Relaxed surfaces of Rb2CuF5 (Pnma)

Miller indices refer to the conventional cell with roughly a = 7.5 Å, b = 5.7 Å, c = 11.8 Å. A slab's termination, or an adsorbate's site, needn't be the most stable one. Unless it was free, the lattice is the bulk crystal's, which may come from another functional.

A (001) slab with O added as an adsorbate (8 Cu, 40 F, 1 O and 16 Rb atoms), relaxed in r2SCAN with the first 32 atoms held:
65
Lattice="5.7057 7.4213 0 -5.7057 7.4213 0 0 0 27.1484" pbc="T T F"
Rb -1.426 3.936 6.82
Rb -1.426 11.358 6.82
F 1.426 3.701 7.102
F 1.426 11.122 7.102
F -2.961 5.937 7.884
F 0.109 5.937 7.884
F 2.744 5.937 7.884
F 0.109 13.358 7.884
Rb -4.279 8.456 8.408
Rb 1.426 8.456 8.408
F -1.426 9.055 8.46
F 4.279 9.055 8.46
Cu 1.426 4.841 8.595
Cu 1.426 12.262 8.595
F -2.848 3.723 9.361
F -0.005 3.723 9.361
F 2.858 3.723 9.361
F -0.005 11.145 9.361
Cu -1.426 2.557 10.092
Cu -1.426 9.978 10.092
F -4.279 5.85 10.199
F 1.426 5.85 10.199
Rb -1.426 6.327 10.29
Rb 4.279 6.327 10.29
F -0.081 1.46 10.773
F -2.772 8.881 10.773
F -0.081 8.881 10.773
F 2.934 8.881 10.773
F -1.426 3.619 11.615
F -1.426 11.041 11.615
Rb 1.426 3.634 11.99
Rb 1.426 11.055 11.99
Rb -4.277 7.34 12.662
Rb 1.428 7.343 12.66
F -1.454 7.378 13.087
F 4.314 7.374 13.085
F -2.77 5.19 13.855
F -0.093 5.199 13.855
F 2.949 5.198 13.856
F -0.078 12.607 13.857
Rb -1.412 2.621 14.33
Rb -1.441 10.045 14.345
F 1.431 2.093 14.375
F 1.427 9.537 14.439
Cu -1.438 6.274 14.58
Cu 4.296 6.272 14.58
F -0.003 7.416 15.311
F 2.865 7.419 15.308
F -5.673 7.391 15.417
F -2.879 7.394 15.418
Cu 1.431 8.536 16.051
Cu -4.281 8.613 16.068
Rb 1.432 12.026 16.114
Rb 1.428 4.786 16.228
F -1.423 5.315 16.185
F -1.427 12.736 16.184
F 0.088 2.322 16.683
F 2.751 9.636 16.746
F -2.955 9.74 16.713
F 0.11 9.632 16.75
F 1.437 7.415 17.559
Rb -1.379 7.66 17.854
Rb 4.255 7.679 17.854
O -4.245 7.931 17.913
F -4.403 6.501 18.093

A (001) slab with O added as an adsorbate (8 Cu, 40 F, 1 O and 16 Rb atoms), relaxed in r2SCAN with the first 32 atoms held:
65
Lattice="5.7057 7.4213 0 -5.7057 7.4213 0 0 0 27.1484" pbc="T T F"
Rb -1.426 3.936 6.82
Rb -1.426 11.358 6.82
F 1.426 3.701 7.102
F 1.426 11.122 7.102
F -2.961 5.937 7.884
F 0.109 5.937 7.884
F 2.744 5.937 7.884
F 0.109 13.358 7.884
Rb -4.279 8.456 8.408
Rb 1.426 8.456 8.408
F -1.426 9.055 8.46
F 4.279 9.055 8.46
Cu 1.426 4.841 8.595
Cu 1.426 12.262 8.595
F -2.848 3.723 9.361
F -0.005 3.723 9.361
F 2.858 3.723 9.361
F -0.005 11.145 9.361
Cu -1.426 2.557 10.092
Cu -1.426 9.978 10.092
F -4.279 5.85 10.199
F 1.426 5.85 10.199
Rb -1.426 6.327 10.29
Rb 4.279 6.327 10.29
F -0.081 1.46 10.773
F -2.772 8.881 10.773
F -0.081 8.881 10.773
F 2.934 8.881 10.773
F -1.426 3.619 11.615
F -1.426 11.041 11.615
Rb 1.426 3.634 11.99
Rb 1.426 11.055 11.99
Rb 1.425 7.327 12.651
Rb -4.297 7.356 12.681
F -1.43 7.333 13.036
F 4.248 7.294 13.008
F -0.11 5.148 13.864
F 2.9 5.132 13.864
F -2.811 5.21 13.907
F -0.101 12.561 13.855
Rb -1.379 10.02 14.247
Rb -1.402 2.613 14.398
F 1.433 9.546 14.435
F 1.519 2.173 14.523
Cu 4.249 6.23 14.538
Cu -1.427 6.271 14.565
F 0.022 7.397 15.281
F 2.84 7.41 15.281
F 5.62 7.387 15.256
F -2.759 7.515 15.343
Cu 1.424 8.539 16.043
Cu -4.282 8.505 16.051
F -1.437 5.337 16.194
F -1.458 12.713 16.167
Rb 1.388 4.81 16.251
Rb 1.394 12.155 16.256
F 0.072 9.611 16.73
F 0.201 2.245 16.819
F 2.733 9.645 16.754
F -2.743 9.853 16.957
F 1.435 7.416 17.55
F -4.206 7.413 17.556
Rb 4.309 7.649 17.813
Rb -1.358 7.544 17.921
O -2.778 10.249 18.301

A (001) slab with O added as an adsorbate (8 Cu, 40 F, 1 O and 16 Rb atoms), relaxed in r2SCAN with the first 32 atoms held:
65
Lattice="5.7057 7.4213 0 -5.7057 7.4213 0 0 0 27.1484" pbc="T T F"
Rb -1.426 3.936 6.82
Rb -1.426 11.358 6.82
F 1.426 3.701 7.102
F 1.426 11.122 7.102
F -2.961 5.937 7.884
F 0.109 5.937 7.884
F 2.744 5.937 7.884
F 0.109 13.358 7.884
Rb -4.279 8.456 8.408
Rb 1.426 8.456 8.408
F -1.426 9.055 8.46
F 4.279 9.055 8.46
Cu 1.426 4.841 8.595
Cu 1.426 12.262 8.595
F -2.848 3.723 9.361
F -0.005 3.723 9.361
F 2.858 3.723 9.361
F -0.005 11.145 9.361
Cu -1.426 2.557 10.092
Cu -1.426 9.978 10.092
F -4.279 5.85 10.199
F 1.426 5.85 10.199
Rb -1.426 6.327 10.29
Rb 4.279 6.327 10.29
F -0.081 1.46 10.773
F -2.772 8.881 10.773
F -0.081 8.881 10.773
F 2.934 8.881 10.773
F -1.426 3.619 11.615
F -1.426 11.041 11.615
Rb 1.426 3.634 11.99
Rb 1.426 11.055 11.99
Rb -4.278 7.325 12.651
Rb 1.428 7.341 12.671
F -1.464 7.358 13.092
F 4.32 7.359 13.093
F -2.783 5.17 13.887
F -0.095 5.185 13.862
F 2.952 5.185 13.861
F -0.066 12.592 13.887
F 1.428 2.138 14.314
Rb -1.433 2.62 14.363
Rb -1.416 10.042 14.363
F 1.429 9.528 14.467
Cu -1.441 6.255 14.586
Cu 4.297 6.255 14.587
F -0.01 7.403 15.315
F 2.866 7.402 15.316
F -5.662 7.378 15.42
F -2.893 7.377 15.421
Cu -4.277 8.619 15.987
Cu 1.428 8.514 16.072
Rb 1.428 4.752 16.236
F -1.417 5.297 16.19
Rb 1.429 12.059 16.241
F -1.433 12.718 16.19
F 0.104 2.247 16.726
F -2.952 9.668 16.723
F 0.106 9.6 16.782
F 2.75 9.6 16.783
F 1.428 7.371 17.564
Rb -1.391 7.592 17.887
Rb 4.246 7.59 17.887
F -4.279 7.823 18.015
O -4.267 6.466 18.488

A (001) slab with O added as an adsorbate (8 Cu, 40 F, 1 O and 16 Rb atoms), relaxed in r2SCAN with the first 32 atoms held:
65
Lattice="5.7057 7.4213 0 -5.7057 7.4213 0 0 0 27.1484" pbc="T T F"
Rb -1.426 3.936 6.82
Rb -1.426 11.358 6.82
F 1.426 3.701 7.102
F 1.426 11.122 7.102
F -2.961 5.937 7.884
F 0.109 5.937 7.884
F 2.744 5.937 7.884
F 0.109 13.358 7.884
Rb -4.279 8.456 8.408
Rb 1.426 8.456 8.408
F -1.426 9.055 8.46
F 4.279 9.055 8.46
Cu 1.426 4.841 8.595
Cu 1.426 12.262 8.595
F -2.848 3.723 9.361
F -0.005 3.723 9.361
F 2.858 3.723 9.361
F -0.005 11.145 9.361
Cu -1.426 2.557 10.092
Cu -1.426 9.978 10.092
F -4.279 5.85 10.199
F 1.426 5.85 10.199
Rb -1.426 6.327 10.29
Rb 4.279 6.327 10.29
F -0.081 1.46 10.773
F -2.772 8.881 10.773
F -0.081 8.881 10.773
F 2.934 8.881 10.773
F -1.426 3.619 11.615
F -1.426 11.041 11.615
Rb 1.426 3.634 11.99
Rb 1.426 11.055 11.99
Rb -4.275 7.296 12.66
Rb 1.422 7.297 12.659
F 4.279 7.272 13.045
F -1.428 7.402 13.007
F 2.932 5.139 13.936
F -2.765 5.151 13.928
F -0.088 5.155 13.923
F -0.079 12.56 13.938
Rb -1.427 2.521 14.252
Rb -1.427 10.026 14.326
F 1.464 2.052 14.379
F 1.388 9.473 14.379
Cu -1.426 6.288 14.531
Cu 4.279 6.244 14.597
F -5.699 7.416 15.304
F 2.846 7.417 15.303
F -2.81 7.353 15.398
F -0.044 7.352 15.4
Cu -4.271 8.562 16.035
Cu 1.417 8.562 16.036
F -1.43 4.923 16.181
F -1.427 12.8 16.259
Rb 1.461 4.801 16.361
Rb 1.389 12.223 16.361
F 0.109 2.278 16.653
F -2.968 9.703 16.704
F 0.115 9.702 16.704
F 2.743 9.7 16.652
O -1.405 5.163 17.601
F -4.302 7.524 17.592
F 1.449 7.524 17.593
Rb 4.279 7.776 17.843
Rb -1.427 7.923 18.014

A (001) slab (8 Cu, 40 F and 16 Rb atoms), relaxed in r2SCAN with the first 32 atoms held:
64
Lattice="5.7057 7.4213 0 -5.7057 7.4213 0 0 0 27.1484" pbc="T T F"
Rb -1.426 3.936 6.82
Rb -1.426 11.358 6.82
F 1.426 3.701 7.102
F 1.426 11.122 7.102
F -2.961 5.937 7.884
F 0.109 5.937 7.884
F 2.744 5.937 7.884
F 0.109 13.358 7.884
Rb -4.279 8.456 8.408
Rb 1.426 8.456 8.408
F -1.426 9.055 8.46
F 4.279 9.055 8.46
Cu 1.426 4.841 8.595
Cu 1.426 12.262 8.595
F -2.848 3.723 9.361
F -0.005 3.723 9.361
F 2.858 3.723 9.361
F -0.005 11.145 9.361
Cu -1.426 2.557 10.092
Cu -1.426 9.978 10.092
F -4.279 5.85 10.199
F 1.426 5.85 10.199
Rb -1.426 6.327 10.29
Rb 4.279 6.327 10.29
F -0.081 1.46 10.773
F -2.772 8.881 10.773
F -0.081 8.881 10.773
F 2.934 8.881 10.773
F -1.426 3.619 11.615
F -1.426 11.041 11.615
Rb 1.426 3.634 11.99
Rb 1.426 11.055 11.99
Rb -4.279 7.343 12.66
Rb 1.426 7.344 12.661
F -1.427 7.328 13.036
F 4.279 7.327 13.035
F -2.771 5.168 13.877
F -0.081 5.168 13.877
F 2.934 5.168 13.876
F -0.082 12.589 13.877
Rb -1.426 2.614 14.36
Rb -1.426 10.036 14.36
F 1.426 2.135 14.457
F 1.426 9.56 14.455
Cu -1.426 6.264 14.558
Cu 4.278 6.264 14.558
F -0.006 0.007 15.292
F -2.848 7.428 15.292
F -0.005 7.431 15.289
F 2.857 7.431 15.289
Cu -4.28 8.545 16.059
Cu 1.426 8.548 16.057
Rb 1.426 4.741 16.241
F -1.425 5.341 16.191
Rb 1.426 12.163 16.241
F -1.428 12.763 16.192
F 0.108 2.218 16.771
F -2.961 9.639 16.771
F 0.108 9.642 16.771
F 2.744 9.642 16.77
F 1.426 7.404 17.548
F -4.28 7.402 17.552
Rb -1.426 7.64 17.832
Rb 4.278 7.64 17.833

A (001) slab with O2H added as an adsorbate (8 Cu, 40 F, 1 H, 2 O and 16 Rb atoms, net moment 1 μB), relaxed in r2SCAN with the first 32 atoms held:
67
Lattice="5.7057 7.4213 0 -5.7057 7.4213 0 0 0 27.1484" pbc="T T F"
Rb -1.426 3.936 6.82
Rb -1.426 11.358 6.82
F 1.426 3.701 7.102
F 1.426 11.122 7.102
F -2.961 5.937 7.884
F 0.109 5.937 7.884
F 2.744 5.937 7.884
F 0.109 13.358 7.884
Rb -4.279 8.456 8.408
Rb 1.426 8.456 8.408
F -1.426 9.055 8.46
F 4.279 9.055 8.46
Cu 1.426 4.841 8.595
Cu 1.426 12.262 8.595
F -2.848 3.723 9.361
F -0.005 3.723 9.361
F 2.858 3.723 9.361
F -0.005 11.145 9.361
Cu -1.426 2.557 10.092
Cu -1.426 9.978 10.092
F -4.279 5.85 10.199
F 1.426 5.85 10.199
Rb -1.426 6.327 10.29
Rb 4.279 6.327 10.29
F -0.081 1.46 10.773
F -2.772 8.881 10.773
F -0.081 8.881 10.773
F 2.934 8.881 10.773
F -1.426 3.619 11.615
F -1.426 11.041 11.615
Rb 1.426 3.634 11.99
Rb 1.426 11.055 11.99
Rb -4.278 7.331 12.662
Rb 1.425 7.323 12.656
F -1.418 7.313 13.039
F 4.27 7.31 13.035
F -2.772 5.163 13.899
F -0.08 5.16 13.901
F 2.931 5.158 13.902
F -0.082 12.582 13.898
Rb -1.421 2.615 14.349
F 1.426 2.134 14.418
F 1.429 9.553 14.423
Rb -1.432 10.032 14.353
Cu -1.426 6.263 14.573
Cu 4.278 6.261 14.569
F -0.009 0.017 15.276
F -2.847 7.438 15.279
F 0.01 7.425 15.299
F 2.848 7.428 15.299
Cu -4.279 8.56 16.029
Cu 1.425 8.562 16.02
F -1.429 5.359 16.211
F -1.425 12.784 16.211
Rb 1.423 4.747 16.28
Rb 1.429 12.181 16.291
F 0.107 2.239 16.73
F 0.111 9.645 16.745
F -2.965 9.662 16.731
F 2.74 9.641 16.759
F -4.287 7.428 17.525
F 1.433 7.482 17.589
Rb -1.494 7.671 17.923
Rb 4.348 7.664 17.875
H 1.425 8.549 18.746
O 1.4 9.069 19.606
O 0.249 8.723 20.162

A (001) slab with O2H added as an adsorbate (8 Cu, 40 F, 1 H, 2 O and 16 Rb atoms, net moment 1 μB), relaxed in r2SCAN with the first 32 atoms held:
67
Lattice="5.7057 7.4213 0 -5.7057 7.4213 0 0 0 27.1484" pbc="T T F"
Rb -1.426 3.936 6.82
Rb -1.426 11.358 6.82
F 1.426 3.701 7.102
F 1.426 11.122 7.102
F -2.961 5.937 7.884
F 0.109 5.937 7.884
F 2.744 5.937 7.884
F 0.109 13.358 7.884
Rb -4.279 8.456 8.408
Rb 1.426 8.456 8.408
F -1.426 9.055 8.46
F 4.279 9.055 8.46
Cu 1.426 4.841 8.595
Cu 1.426 12.262 8.595
F -2.848 3.723 9.361
F -0.005 3.723 9.361
F 2.858 3.723 9.361
F -0.005 11.145 9.361
Cu -1.426 2.557 10.092
Cu -1.426 9.978 10.092
F -4.279 5.85 10.199
F 1.426 5.85 10.199
Rb -1.426 6.327 10.29
Rb 4.279 6.327 10.29
F -0.081 1.46 10.773
F -2.772 8.881 10.773
F -0.081 8.881 10.773
F 2.934 8.881 10.773
F -1.426 3.619 11.615
F -1.426 11.041 11.615
Rb 1.426 3.634 11.99
Rb 1.426 11.055 11.99
Rb -4.278 7.36 12.665
Rb 1.426 7.351 12.657
F 4.289 7.338 13.03
F -1.436 7.369 13.045
F -2.777 5.188 13.845
F -0.085 5.191 13.837
F 2.953 5.166 13.844
F -0.057 12.603 13.87
Rb -1.436 2.613 14.32
Rb -1.425 10.046 14.407
F 1.408 2.15 14.499
Cu -1.43 6.273 14.541
Cu 4.289 6.262 14.544
F 1.433 9.556 14.457
F -2.864 7.423 15.311
F -0.008 7.424 15.295
F 2.855 7.405 15.275
F 5.682 7.445 15.304
F -1.426 5.296 16.131
Cu -4.29 8.536 16.083
Cu 1.44 8.535 16.055
Rb 1.455 4.779 16.234
F -1.414 12.732 16.162
Rb 1.45 12.142 16.265
F 0.048 2.236 16.817
F -2.982 9.62 16.813
F 0.13 9.623 16.784
F 2.79 9.606 16.757
F 1.448 7.391 17.536
F -4.316 7.391 17.561
H -0.703 3.114 17.806
Rb -1.396 7.547 17.89
Rb 4.241 7.512 17.874
O -1.138 3.66 18.542
O -0.315 4.661 18.774

A (001) slab with O2H added as an adsorbate (8 Cu, 40 F, 1 H, 2 O and 16 Rb atoms, net moment 1 μB), relaxed in r2SCAN with the first 32 atoms held:
67
Lattice="5.7057 7.4213 0 -5.7057 7.4213 0 0 0 27.1484" pbc="T T F"
Rb -1.426 3.936 6.82
Rb -1.426 11.358 6.82
F 1.426 3.701 7.102
F 1.426 11.122 7.102
F -2.961 5.937 7.884
F 0.109 5.937 7.884
F 2.744 5.937 7.884
F 0.109 13.358 7.884
Rb -4.279 8.456 8.408
Rb 1.426 8.456 8.408
F -1.426 9.055 8.46
F 4.279 9.055 8.46
Cu 1.426 4.841 8.595
Cu 1.426 12.262 8.595
F -2.848 3.723 9.361
F -0.005 3.723 9.361
F 2.858 3.723 9.361
F -0.005 11.145 9.361
Cu -1.426 2.557 10.092
Cu -1.426 9.978 10.092
F -4.279 5.85 10.199
F 1.426 5.85 10.199
Rb -1.426 6.327 10.29
Rb 4.279 6.327 10.29
F -0.081 1.46 10.773
F -2.772 8.881 10.773
F -0.081 8.881 10.773
F 2.934 8.881 10.773
F -1.426 3.619 11.615
F -1.426 11.041 11.615
Rb 1.426 3.634 11.99
Rb 1.426 11.055 11.99
Rb -4.269 7.332 12.638
Rb 1.445 7.38 12.715
F -1.422 7.331 13.036
F 4.322 7.322 12.988
F 2.934 5.175 13.831
F -0.053 12.55 13.803
F -2.747 5.137 13.857
F -0.044 5.215 13.924
Rb -1.47 10.049 14.281
F 1.409 2.135 14.439
Rb -1.454 2.604 14.385
Cu 4.316 6.237 14.506
Cu -1.438 6.271 14.567
F 1.333 9.654 14.664
F -5.657 7.379 15.264
F -2.882 7.405 15.27
F 3.028 7.424 15.273
F -0.138 7.537 15.353
Cu -4.28 8.534 16.036
Cu 1.366 8.481 16.11
F -1.387 12.671 16.115
F -1.442 5.338 16.201
Rb 1.42 12.239 16.188
Rb 1.452 4.723 16.253
F -2.933 9.618 16.726
F 0.086 2.186 16.751
F 2.522 9.678 17.099
F -4.278 7.402 17.541
F 1.32 7.36 17.582
Rb 4.298 7.506 17.786
Rb -1.493 7.602 17.92
F -0.537 10.414 18.192
H 1.988 9.731 18.39
O 0.717 10.916 19.023
O 1.459 9.864 19.282

A (001) slab with O2H added as an adsorbate (8 Cu, 40 F, 1 H, 2 O and 16 Rb atoms, net moment 1 μB), relaxed in r2SCAN with the first 32 atoms held:
67
Lattice="5.7057 7.4213 0 -5.7057 7.4213 0 0 0 27.1484" pbc="T T F"
Rb -1.426 3.936 6.82
Rb -1.426 11.358 6.82
F 1.426 3.701 7.102
F 1.426 11.122 7.102
F -2.961 5.937 7.884
F 0.109 5.937 7.884
F 2.744 5.937 7.884
F 0.109 13.358 7.884
Rb -4.279 8.456 8.408
Rb 1.426 8.456 8.408
F -1.426 9.055 8.46
F 4.279 9.055 8.46
Cu 1.426 4.841 8.595
Cu 1.426 12.262 8.595
F -2.848 3.723 9.361
F -0.005 3.723 9.361
F 2.858 3.723 9.361
F -0.005 11.145 9.361
Cu -1.426 2.557 10.092
Cu -1.426 9.978 10.092
F -4.279 5.85 10.199
F 1.426 5.85 10.199
Rb -1.426 6.327 10.29
Rb 4.279 6.327 10.29
F -0.081 1.46 10.773
F -2.772 8.881 10.773
F -0.081 8.881 10.773
F 2.934 8.881 10.773
F -1.426 3.619 11.615
F -1.426 11.041 11.615
Rb 1.426 3.634 11.99
Rb 1.426 11.055 11.99
Rb -4.288 7.322 12.642
Rb 1.404 7.369 12.714
F -1.482 7.299 12.992
F 4.289 7.313 13.02
F -2.806 5.111 13.841
F -0.091 5.172 13.858
F 2.908 5.197 13.904
F -0.09 12.546 13.866
Rb -1.389 2.61 14.258
F 1.436 2.129 14.429
Rb -1.403 10.02 14.358
Cu -1.476 6.235 14.528
Cu 4.297 6.259 14.557
F 1.514 9.642 14.672
F -5.681 7.404 15.274
F -2.911 7.384 15.272
F -0.196 7.449 15.268
F 2.988 7.517 15.309
Cu -4.287 8.542 16.036
Cu 1.489 8.442 16.098
Rb 1.403 4.712 16.239
F -1.472 5.275 16.156
Rb 1.417 12.261 16.228
F -1.416 12.757 16.194
F 0.066 2.208 16.716
F -2.945 9.627 16.736
F 0.5 9.681 17.199
F 1.531 7.262 17.525
F -4.287 7.43 17.552
Rb -1.397 7.605 17.809
Rb 4.303 7.643 17.924
H 1.607 9.852 18.088
F 2.463 10.007 18.539
O -0.891 11.796 18.953
O -1.402 10.773 19.331
